Relaxed structures: CaSi on InAs(001)

The contact is strained to fit the semiconductor's face, in one or more orientations, and the learned potential PET-MAD chose the terminations. DFT then relaxed each cell, with the semiconductor's middle held.

A periodic cell with two interfaces (As54Ca43In48Si30), relaxed in r2SCAN:
175
Lattice="4.319 8.6379 0 -8.6379 8.6379 0 0.518 -2.2549 41.7193" pbc="T T T"
In -2.159 2.159 0.763
In -6.478 6.478 0.763
In -2.16 6.478 0.763
In 2.159 6.478 0.763
In -6.478 10.797 0.763
In -2.16 10.797 0.763
As -2.159 4.319 2.291
As 2.16 4.319 2.291
As -6.478 8.638 2.291
As -2.16 8.638 2.291
As 2.159 8.638 2.291
As -2.16 12.957 2.291
In 0 0 3.817
In -4.319 4.319 3.817
In 0 4.319 3.817
In -4.319 8.638 3.817
In 0 8.638 3.817
In -4.319 12.957 3.817
As 0 2.159 5.344
As -4.319 6.478 5.344
As 0 6.478 5.344
As -4.319 10.797 5.344
As 0 10.797 5.344
As -4.319 15.116 5.344
In -2.149 2.211 6.844
In -6.483 6.396 6.829
In -6.485 10.844 6.843
In 2.152 6.402 6.852
In -2.145 6.53 6.926
In -2.165 10.782 6.893
As -6.585 8.608 8.348
As -2.044 4.321 8.445
As 2.281 8.609 8.354
As 2.141 4.299 8.518
As -2.181 8.671 8.528
As -2.217 12.966 8.465
In -4.522 9.64 9.625
In 0.18 9.453 9.69
In 0.099 12.315 9.761
In 0.026 0.553 10.019
In -0.016 3.482 9.987
In -4.381 12.509 10.18
Ca -6.104 6.612 10.59
Ca 1.773 6.606 10.616
Ca -2.106 10.534 11.352
As -4.361 15.953 12.098
As -4.688 4.557 12.221
As -4.634 8.748 12.201
As 0.23 4.773 12.259
Ca -2.314 6.714 12.34
As 0.075 8.706 12.272
Ca -6.477 11.25 12.974
Ca 2.76 9.595 13.2
Ca -3.169 13.319 13.291
Ca 2.251 6.131 14.259
Ca -6.752 7.828 14.307
Ca -0.145 11.166 14.362
Ca -1.031 4.35 14.704
Ca -3.488 9.487 14.655
Si 0.397 1.723 15.54
Si -4.88 12.164 15.503
Si -2.253 6.93 15.648
Si -5.736 5.223 15.74
Si 1.215 8.594 15.78
Si -1.991 2.041 16.145
Si 1.455 3.814 16.224
Si -3.77 14.237 16.187
Si -4.564 7.253 16.34
Si -1.087 8.96 16.322
Ca 3.639 8.101 17.428
Ca -5.886 9.851 17.435
Ca -2.407 11.59 17.409
Ca -3.304 4.657 17.5
Ca 0.188 6.375 17.528
Ca -0.172 2.772 18.593
Ca -6.241 6.225 18.642
Ca -5.377 13.145 18.594
Ca -2.744 7.943 18.658
Ca 0.7 9.666 18.668
Si -7.52 8.806 19.83
Si -4.053 10.542 19.817
Si -1.445 5.308 19.906
Si 2.003 7.035 19.92
Si -0.592 12.239 19.881
Si -1.211 0.502 20.433
Si -6.386 10.886 20.4
Si -2.938 12.6 20.416
Si -3.778 5.667 20.457
Si -0.333 7.394 20.491
Ca -5.072 8.259 21.575
Ca -2.492 3.06 21.724
Ca -1.617 9.993 21.673
Ca -4.198 15.137 21.663
Ca 0.975 4.788 21.756
Ca 0.601 1.2 22.785
Ca -5.434 4.662 22.846
Ca -4.581 11.578 22.819
Ca -2.005 6.347 22.874
Ca 1.496 8.093 22.876
Si -6.647 7.195 23.939
Si -3.273 8.961 23.996
Si 0.165 10.696 24.116
Si -0.699 3.711 24.156
Si 2.791 5.402 24.257
Si -5.599 9.309 24.389
Si 3.939 7.552 24.588
Si -2.186 11.069 24.628
Si -3.05 4.121 24.716
Si 0.438 5.791 24.734
Ca -0.755 8.366 25.623
Ca -1.78 1.479 25.909
Ca 1.569 2.943 25.918
Ca -3.364 13.788 25.908
Ca -4.374 6.798 25.979
As 0.05 -0.499 26.919
Ca -4.035 10.178 26.886
Ca -1.502 5.141 27.065
Ca -0.54 11.322 27.222
Ca 2.086 6.288 27.302
As -6.21 8.354 27.738
As -2.436 8.088 27.814
As 1.04 8.909 28.266
As -3.766 12.646 28.585
As 0.608 3.863 28.677
As -3.86 4.776 28.832
In 1.124 1.283 29.497
Ca -7.848 6.706 29.589
Ca -4.195 7.49 29.948
In -0.952 8.508 29.959
In -1.47 0.284 30.186
In -1.672 4.226 30.314
In 2.795 4.162 30.331
In -1.596 12.724 30.377
As 2.72 6.527 31.617
As -1.582 6.481 31.699
As -1.631 10.481 31.694
As -5.963 10.553 31.684
As -6.028 6.338 31.831
As -1.717 2.188 31.952
In 0.571 2.106 33.312
In -3.79 6.355 33.327
In 0.555 6.412 33.274
In -3.789 10.644 33.262
In 0.408 10.695 33.369
In -3.852 15.018 33.366
As 0.513 -0.07 34.844
As 0.534 4.262 34.83
As -3.804 8.521 34.84
As -3.815 12.816 34.819
As -3.809 4.221 34.859
As 0.524 8.529 34.857
In -1.641 4.224 36.375
In 2.678 4.224 36.375
In -5.96 8.543 36.375
In -1.641 8.543 36.375
In 2.678 8.543 36.375
In -1.641 12.861 36.375
As -1.641 2.064 37.902
As -5.96 6.383 37.902
As -1.641 6.383 37.902
As 2.678 6.383 37.902
As -5.96 10.702 37.902
As -1.641 10.702 37.902
In 0.518 2.064 39.429
In -3.801 6.383 39.429
In 0.518 6.383 39.429
In -3.801 10.702 39.429
In 0.518 10.702 39.429
In -3.801 15.021 39.429
As 0.518 -0.095 40.956
As -3.801 4.224 40.956
As 0.518 4.224 40.956
As -3.801 8.543 40.956
As 0.518 8.543 40.956
As -3.801 12.862 40.956

A periodic cell with two interfaces (As33Ca27In28Si18), relaxed in r2SCAN:
106
Lattice="4.319 4.319 0 -8.6379 8.6379 0 1.9889 -0.7746 38.4234" pbc="T T T"
In 2.159 2.16 0.763
In -2.16 6.478 0.763
In 2.159 6.478 0.763
In -2.159 10.797 0.763
As -2.16 4.319 2.291
As 2.159 4.319 2.291
As -6.478 8.638 2.291
As -2.16 8.638 2.291
In 0 4.319 3.817
In 4.319 4.319 3.817
In -4.319 8.638 3.817
In 0 8.638 3.817
As 0 2.16 5.344
As -4.319 6.478 5.344
As 0 6.478 5.344
As -4.319 10.797 5.344
In 2.19 6.398 6.818
In -2.205 6.57 6.829
In 2.189 2.279 6.943
In -2.165 10.616 6.902
As -6.465 8.564 8.248
As -2.069 4.397 8.32
As 2.193 4.457 8.645
As -1.956 8.522 8.584
Ca 0.161 6.582 9.424
In -4.327 8.324 9.745
Ca -0.216 3.169 10.148
In 4.608 4.138 10.062
In -2.901 5.152 10.732
In -4.854 10.461 11.326
As -4.69 6.6 11.841
As 1.163 1.603 12.029
As -0.528 5.479 12.186
As 1.5 7.18 12.25
Ca -2.148 8.485 12.572
Ca 2.519 4.341 12.72
As -3.695 10.93 13.705
Ca -5.942 8.599 13.904
Ca -0.425 2.891 14.225
Ca -3.221 5.415 14.222
Si -1.374 7.58 15.52
Si 1.582 4.671 15.603
Si -4.374 10.267 15.829
Si 1.902 2.234 16.226
Si -0.81 5.221 16.182
Si -3.797 7.877 16.184
Ca 4.173 4.399 17.222
Ca -1.613 10.164 17.212
Ca 1.285 7.307 17.262
Ca 0.756 3.903 18.478
Ca -2.123 6.777 18.46
Ca -5.021 9.623 18.567
Si 2.881 6.018 19.631
Si 0.011 8.907 19.641
Si -2.858 11.79 19.663
Si -2.375 9.394 20.247
Si 3.386 3.643 20.253
Si 0.509 6.53 20.258
Ca 1.183 1.457 21.41
Ca -1.698 4.33 21.422
Ca -4.559 7.188 21.427
Ca 2.121 5.275 22.589
Ca -0.762 8.143 22.593
Ca -3.638 10.986 22.612
Si -0.087 3.062 23.642
Si -2.954 5.944 23.746
Si -5.808 8.829 23.768
Si 0.429 0.7 24.327
Si -2.428 3.57 24.394
Si -5.369 6.411 24.353
Ca 2.583 2.831 25.422
Ca -0.33 5.745 25.409
Ca -3.292 8.49 25.552
Ca -6.835 7.845 26.569
Ca -0.965 2.092 26.853
Ca -3.598 5.167 26.978
As 1.081 4.229 27.259
As -1.388 7.56 27.441
As -4.721 7.509 28.423
As 3.987 3.964 28.513
Ca 0.09 6.032 29.217
Ca -4.672 10.074 29.492
In -1.671 3.415 29.87
In -2.531 7.695 29.869
In 1.346 3.457 29.995
In -6.815 7.822 30.03
As -2.297 5.591 31.49
As -2.368 9.898 31.474
As 1.998 1.338 31.57
As 1.997 5.664 31.56
In -0.171 1.385 33.079
In -4.49 5.704 33.079
In -0.171 5.704 33.079
In -4.49 10.023 33.079
As -0.171 3.544 34.606
As 4.148 3.544 34.606
As -4.49 7.863 34.606
As -0.171 7.863 34.606
In -2.33 3.544 36.133
In 1.989 3.544 36.133
In -6.649 7.863 36.133
In -2.33 7.863 36.133
As 1.989 1.385 37.66
As -2.33 5.704 37.66
As 1.989 5.704 37.66
As -2.33 10.023 37.66

A periodic cell with two interfaces (As44Ca32In39Si24), relaxed in r2SCAN:
139
Lattice="4.319 8.6379 0 -8.6379 4.319 0 -3.0852 -1.0614 40.3632" pbc="T T T"
In -2.16 2.159 0.763
In -6.478 6.478 0.763
In -2.16 6.478 0.763
In 2.159 6.478 0.763
In -2.159 10.797 0.763
As -6.478 4.319 2.291
As -2.16 4.319 2.291
As -6.478 8.638 2.291
As -2.16 8.638 2.291
As 2.159 8.638 2.291
In -8.638 4.319 3.818
In -4.319 4.319 3.818
In 0 4.319 3.818
In -4.319 8.638 3.818
In 0 8.638 3.818
As -4.319 2.159 5.344
As 0 2.159 5.344
As -4.319 6.478 5.344
As 0 6.478 5.344
As -4.319 10.797 5.344
In -2.153 2.085 6.825
In -2.153 6.6 6.832
In -6.496 6.45 6.886
In 2.166 6.459 6.878
In -2.156 10.734 6.91
As -2.185 4.376 8.275
As -6.416 4.266 8.434
As -6.346 8.631 8.404
As -2.238 8.613 8.523
As 2.018 8.585 8.514
In 0.053 4.445 9.742
In -4.322 5.449 9.7
In -8.622 4.357 9.864
Ca -2.774 2.38 10.177
In -4.345 8.279 10.227
In -0.265 8.513 10.319
As -0.108 2.243 11.283
As -0.002 6.183 11.733
As -4.141 11.287 12.039
As -4.045 4.096 12.175
Ca -2.717 6.791 12.818
Ca -6.843 5.25 12.94
Ca 1.817 8.318 12.884
Ca -6.05 9.25 12.891
Ca -1.449 10.54 12.945
Ca -1.346 3.656 13.347
Si -4.23 11.78 14.423
Si -4.207 4.53 14.544
Si 0.126 5.931 14.723
Si -4.993 6.799 14.976
Si -0.657 8.203 14.959
Si -0.659 1.069 15.051
Ca -3.41 2.019 16.124
Ca -3.391 9.245 16.082
Ca -7.702 7.835 16.188
Ca -6.584 4.36 16.36
Ca -2.23 5.814 16.395
Ca 2.084 7.234 16.372
Si -4.982 6.8 17.421
Si -0.679 8.266 17.393
Si -0.659 1.023 17.47
Si -5.755 1.899 18.1
Si -1.408 3.241 18.189
Si -5.702 9.024 18.17
Ca -4.161 4.274 19.25
Ca 0.18 5.692 19.206
Ca -4.127 11.483 19.259
Ca -3.021 0.849 19.43
Ca -7.309 6.617 19.488
Ca -3.002 8.065 19.475
Si -5.748 1.866 20.524
Si -1.398 3.247 20.616
Si -5.742 9.053 20.604
Si -2.17 5.48 21.22
Si -6.476 11.313 21.186
Si -6.472 4.094 21.296
Ca -0.539 7.968 22.283
Ca -9.177 5.137 22.446
Ca -3.755 3.041 22.554
Ca -4.923 6.552 22.55
Ca -3.776 10.319 22.603
Ca 0.6 4.5 22.801
Si -2.218 5.617 23.637
Si -6.526 11.344 23.598
Si -6.487 4.125 23.722
As -2.756 7.993 24.051
Si -2.937 0.591 24.236
Si -7.288 6.274 24.514
Si -3.954 4.527 24.969
Ca -5.507 1.795 25.468
Ca -1.566 2.997 25.825
Ca -0.488 6.814 25.825
Ca -9.023 3.753 25.851
Ca -4.807 7.658 26.136
As -3.137 0.465 26.62
As -7.754 8.869 26.923
As -3.183 5.425 27.119
As -3.474 10.095 27.197
In -7.671 6.167 27.342
In -5.37 5.343 28.819
In -0.938 5.232 28.851
Ca -5.818 9.893 28.89
In -1.775 9.698 29.043
Ca -2.536 1.156 29.311
As -0.854 7.548 30.296
As -5.173 3.18 30.373
As -0.888 3.168 30.427
As -9.53 3.505 30.435
As -5.153 7.515 30.356
In -7.422 3.269 31.939
In -7.301 7.514 31.902
In -3.063 7.57 31.919
In -2.983 3.323 32.026
In 1.389 7.552 32.025
As -3.103 1.114 33.506
As -7.389 5.408 33.502
As -3.081 5.464 33.515
As -7.41 9.681 33.479
As -3.07 9.733 33.472
In -5.245 1.098 35.019
In -9.564 5.417 35.019
In -5.245 5.417 35.019
In -0.926 5.417 35.019
In -5.245 9.736 35.019
As -9.564 3.258 36.546
As -5.245 3.258 36.546
As -0.926 3.258 36.546
As -5.245 7.577 36.546
As -0.926 7.577 36.546
In -7.404 3.258 38.073
In -3.085 3.258 38.073
In -7.404 7.577 38.073
In -3.085 7.577 38.073
In 1.234 7.577 38.073
As -3.085 1.098 39.6
As -7.404 5.417 39.6
As -3.085 5.417 39.6
As -7.404 9.736 39.6
As -3.085 9.736 39.6

A periodic cell with two interfaces (As53Ca43In48Si32), relaxed in r2SCAN:
176
Lattice="8.6379 0 0 0 12.9569 0 -1.9964 -6.0651 41.7918" pbc="T T T"
In 2.16 2.159 0.763
In 6.478 2.159 0.763
In 2.16 6.478 0.763
In 6.478 6.478 0.763
In 2.16 10.797 0.763
In 6.478 10.797 0.763
As 2.16 0 2.291
As 6.478 0 2.291
As 2.16 4.319 2.291
As 6.478 4.319 2.291
As 2.16 8.638 2.291
As 6.478 8.638 2.291
In 0 0 3.817
In 4.319 0 3.817
In 0 4.319 3.817
In 4.319 4.319 3.817
In 0 8.638 3.817
In 4.319 8.638 3.817
As 0 2.159 5.344
As 4.319 2.159 5.344
As 0 6.478 5.344
As 4.319 6.478 5.344
As 0 10.797 5.344
As 4.319 10.797 5.344
In 2.138 2.048 6.873
In 6.5 2.047 6.873
In 2.156 6.49 6.902
In 6.482 6.49 6.902
In 2.141 10.886 6.875
In 6.497 10.886 6.875
As 2.202 4.253 8.357
As 6.435 4.252 8.357
As 2.222 8.708 8.405
As 6.416 8.708 8.405
As 2.169 -0.014 8.487
As 6.469 -0.014 8.487
In 0 3.765 9.665
In 0.001 9.191 9.696
In 0 -0.018 10.04
In 4.319 3.95 9.973
In 4.319 9.027 10.084
Ca 4.319 -0.031 10.353
In 4.319 6.461 10.974
As 0 2.176 11.68
As 0.001 10.744 11.757
As 4.319 2.294 11.913
As 4.319 10.69 12.053
As 2.117 6.348 12.718
As 6.522 6.348 12.718
Ca 0.001 8.211 13.488
Ca 2.161 1.605 13.57
Ca 6.478 1.605 13.57
Ca 0.001 4.574 13.568
Ca 4.319 8.232 13.602
Ca 2.13 -1.77 13.75
Ca 6.509 -1.769 13.749
Ca 4.319 4.596 13.67
Si 0.001 -0.024 15.097
Si 4.32 -0.029 15.136
Si 2.162 6.443 15.115
Si 6.477 6.444 15.115
Si 4.32 2.248 15.812
Si 0.001 2.257 15.776
Si 2.148 8.738 15.785
Si 6.492 8.739 15.787
Ca 0.002 -2.437 16.934
Ca 4.319 -2.444 16.927
Ca 2.168 4.017 16.921
Ca 6.471 4.017 16.92
Ca 2.162 0.485 17.07
Ca 6.478 0.486 17.069
Ca 0.001 6.964 17.083
Ca 4.32 6.976 17.097
Si 0.001 2.284 18.213
Si 4.32 2.277 18.24
Si 2.157 8.724 18.219
Si 6.484 8.724 18.222
Si 2.159 -1.945 19.011
Si 6.482 -1.942 19.017
Si -0.002 4.553 19.019
Si 4.321 4.554 19.028
Ca 0.003 -0.195 20.138
Ca 4.323 -0.2 20.134
Ca 2.162 6.28 20.172
Ca 6.473 6.283 20.171
Ca 2.164 2.772 20.319
Ca 6.476 2.767 20.318
Ca 0.002 9.242 20.307
Ca 4.319 9.248 20.345
Si 2.152 -1.97 21.439
Si 6.495 -1.963 21.446
Si -0.004 4.509 21.456
Si 4.321 4.506 21.46
Si 2.162 0.307 22.21
Si 6.49 0.31 22.248
Si -0.009 6.774 22.263
Si 4.312 6.802 22.28
Ca -0.001 2.093 23.421
Ca 4.347 2.095 23.412
Ca 2.111 8.561 23.388
Ca 6.496 8.566 23.385
Ca 0.001 -1.452 23.543
Ca 4.331 -1.438 23.497
Ca 2.156 5.03 23.546
Ca 6.474 5.034 23.569
Si 2.181 0.326 24.63
Si 6.489 0.307 24.705
Si -0.011 6.815 24.719
Si 4.297 6.808 24.704
Si 4.297 9.128 25.225
Si 2.186 2.607 25.39
Si -0.026 9.117 25.439
Si 6.501 2.591 25.525
Ca 2.156 -2.114 26.529
Ca 0.057 4.367 26.632
Ca 4.33 4.359 26.647
Ca 6.479 -2.132 26.682
Ca 0.102 0.902 26.806
Ca 4.297 0.883 26.8
Ca 6.435 7.483 26.823
Ca 2.109 7.484 26.957
As 4.273 -3.692 27.854
As 2.237 4.989 28.603
As 6.611 5.267 28.702
As 2.25 -0.141 28.769
As 6.621 -0.075 28.793
Ca 6.603 2.619 29.658
In -0.186 -4.124 29.805
Ca 2.594 -2.805 30.103
In 5.652 -3.894 30.234
In 4.324 5.118 30.228
In 0.237 5.041 30.306
In 0.174 0.142 30.412
In 4.399 0.22 30.368
As 0.121 2.591 31.678
As 4.449 2.659 31.652
As 4.429 7.144 31.848
As 0.198 -2.028 31.869
As 0.117 7.067 31.914
As 4.568 -1.851 31.967
In 2.297 2.609 33.297
In 6.606 2.579 33.326
In 6.575 6.842 33.38
In 2.288 6.934 33.392
In 6.742 -1.774 33.483
In 2.328 -1.75 33.469
As 6.639 -3.958 34.941
As 6.649 0.442 34.894
As 2.321 0.47 34.876
As 2.321 4.737 34.873
As 6.631 4.695 34.906
As 2.324 -3.908 34.965
In 0.163 -3.906 36.447
In 4.482 -3.906 36.447
In 0.163 0.413 36.447
In 4.482 0.413 36.447
In 0.163 4.732 36.447
In 4.482 4.732 36.447
As 0.163 -1.746 37.974
As 4.482 -1.746 37.974
As 0.163 2.573 37.974
As 4.482 2.573 37.974
As 0.163 6.892 37.974
As 4.482 6.892 37.974
In 2.323 -1.746 39.501
In 6.642 -1.746 39.501
In 2.323 2.573 39.501
In 6.642 2.573 39.501
In 2.323 6.892 39.501
In 6.642 6.892 39.501
As 2.323 -3.906 41.028
As 6.642 -3.906 41.028
As 2.323 0.413 41.028
As 6.642 0.413 41.028
As 2.323 4.732 41.028
As 6.642 4.732 41.028
